Relaxed structures: P42/mnm FeF2(101) on P42/mnm NiF2(101)

1 cell of FeF2(101) on 1 of NiF2(101), with [010] along [010]; the film is strained by +0.0% and −2.7% in the plane and +1.4% along its normal. The learned potential PET-MAD placed the film on the substrate, for up to three pairs of terminations. DFT then relaxed up to 6 Å on each side of the interface, with the rest of the substrate held and the rest of the film rigid, and the same atoms of each slab alone.

The interface (68 F, 18 Fe and 16 Ni atoms), relaxed in r2SCAN+rVV10:
102
Lattice="4.6184 0 0 0 5.5389 0 0 0 57.6" pbc="T T F"
F 0.937 2.299 7.104
F 1.37 5.069 7.106
Ni 0.133 0.77 7.884
Ni 2.176 3.539 7.881
F 3.222 1.9 8.543
F 3.707 4.668 8.542
F 0.916 0.633 9.667
F 1.393 3.404 9.665
Ni 2.333 1.803 10.367
Ni 4.594 4.572 10.367
F 3.218 0.203 11.133
F 3.709 2.971 11.133
F 1.398 1.735 12.13
F 0.911 4.505 12.13
Ni 2.309 0.132 12.902
Ni 0 2.901 12.902
F 3.707 1.298 13.674
F 3.22 4.067 13.674
F 1.398 0.047 14.679
F 0.911 2.817 14.679
Ni 0 1.213 15.451
Ni 2.309 3.983 15.451
F 3.22 2.379 16.223
F 3.707 5.149 16.223
F 0.911 1.129 17.229
F 1.398 3.898 17.229
Ni 2.309 2.295 18.001
Ni 0 5.064 18.001
F 3.22 0.691 18.773
F 3.707 3.461 18.773
F 1.398 2.21 19.779
F 0.911 4.98 19.779
Ni 2.309 0.607 20.55
Ni 0 3.376 20.55
F 3.703 1.78 21.312
F 3.225 4.55 21.312
F 1.388 0.541 22.312
F 0.921 3.31 22.312
Ni 0.002 1.72 23.077
Ni 2.307 4.489 23.076
F 3.695 0.13 23.84
F 3.232 2.901 23.839
F 0.933 1.661 24.838
F 1.377 4.429 24.838
Ni 4.614 0.081 25.604
Ni 2.315 2.85 25.605
F 3.256 1.287 26.377
F 3.673 4.057 26.376
F 0.908 0.018 27.394
F 1.402 2.788 27.394
Fe 2.327 1.103 28.23
Fe 4.602 3.873 28.23
F 3.689 2.224 29.095
F 3.24 4.993 29.096
F 1.371 0.956 30.106
F 0.94 3.725 30.106
Fe 0.011 2.069 30.975
Fe 2.3 4.839 30.975
F 3.658 0.431 31.826
F 3.271 3.201 31.826
F 0.984 1.799 32.847
F 1.329 4.57 32.849
Fe 0.001 0.209 33.7
Fe 2.311 2.979 33.7
F 3.293 1.39 34.553
F 3.638 4.157 34.553
F 1.329 2.675 35.588
F 0.984 5.443 35.587
Fe 2.311 1.084 36.44
Fe 0.001 3.853 36.44
F 3.638 2.262 37.292
F 3.293 5.034 37.292
F 1.329 0.78 38.328
F 0.984 3.548 38.326
Fe 0.001 1.958 39.179
Fe 2.311 4.728 39.179
F 3.638 0.367 40.032
F 3.293 3.139 40.032
F 0.984 1.653 41.065
F 1.329 4.424 41.067
Fe 0.001 0.063 41.918
Fe 2.311 2.833 41.918
F 3.293 1.244 42.771
F 3.638 4.011 42.771
F 1.329 2.529 43.806
F 0.984 5.297 43.804
Fe 2.311 0.937 44.657
Fe 0.001 3.707 44.657
F 3.638 2.116 45.51
F 3.293 4.888 45.51
F 1.37 0.811 46.479
F 0.944 3.581 46.478
Fe 0.034 2.003 47.317
Fe 2.28 4.773 47.318
F 3.7 0.4 48.062
F 3.233 3.167 48.061
F 0.916 1.886 49.201
F 1.4 4.658 49.202
Fe 4.482 0.244 49.911
Fe 2.452 3.014 49.908
F 3.207 1.453 50.724
F 3.725 4.222 50.726

The strained slab of P42/mnm FeF2(101) alone (36 F and 18 Fe atoms), relaxed in r2SCAN+rVV10:
54
Lattice="4.6184 0 0 0 5.5389 0 0 0 38.4" pbc="T T F"
F 0.908 0.163 7.477
F 1.403 2.93 7.476
Fe 2.199 1.311 8.291
Fe 0.114 4.08 8.291
F 3.699 2.345 9.056
F 3.232 5.114 9.056
F 1.392 1.063 10.195
F 0.923 3.831 10.195
Fe 4.601 2.178 10.986
Fe 2.331 4.948 10.986
F 3.671 0.549 11.845
F 3.261 3.318 11.845
F 0.985 2.043 12.868
F 1.331 4.814 12.87
Fe 0.002 0.453 13.721
Fe 2.312 3.222 13.721
F 3.295 1.634 14.574
F 3.64 4.401 14.574
F 0.985 0.148 15.607
F 1.331 2.919 15.609
Fe 2.312 1.327 16.46
Fe 0.002 4.097 16.46
F 3.64 2.506 17.313
F 3.295 5.277 17.313
F 1.331 1.024 18.348
F 0.985 3.792 18.346
Fe 0.002 2.202 19.199
Fe 2.312 4.971 19.199
F 3.64 0.611 20.052
F 3.295 3.382 20.052
F 0.985 1.897 21.085
F 1.331 4.668 21.087
Fe 0.002 0.306 21.939
Fe 2.312 3.076 21.939
F 3.295 1.487 22.791
F 3.64 4.254 22.791
F 0.985 0.002 23.825
F 1.331 2.772 23.826
Fe 2.312 1.181 24.678
Fe 0.002 3.95 24.678
F 3.64 2.359 25.531
F 3.295 5.131 25.531
F 1.372 1.055 26.499
F 0.945 3.824 26.499
Fe 0.036 2.247 27.338
Fe 2.281 5.017 27.338
F 3.701 0.643 28.082
F 3.235 3.411 28.081
F 0.917 2.13 29.221
F 1.402 4.901 29.222
Fe 4.484 0.488 29.931
Fe 2.454 3.257 29.928
F 3.208 1.697 30.744
F 3.726 4.465 30.746
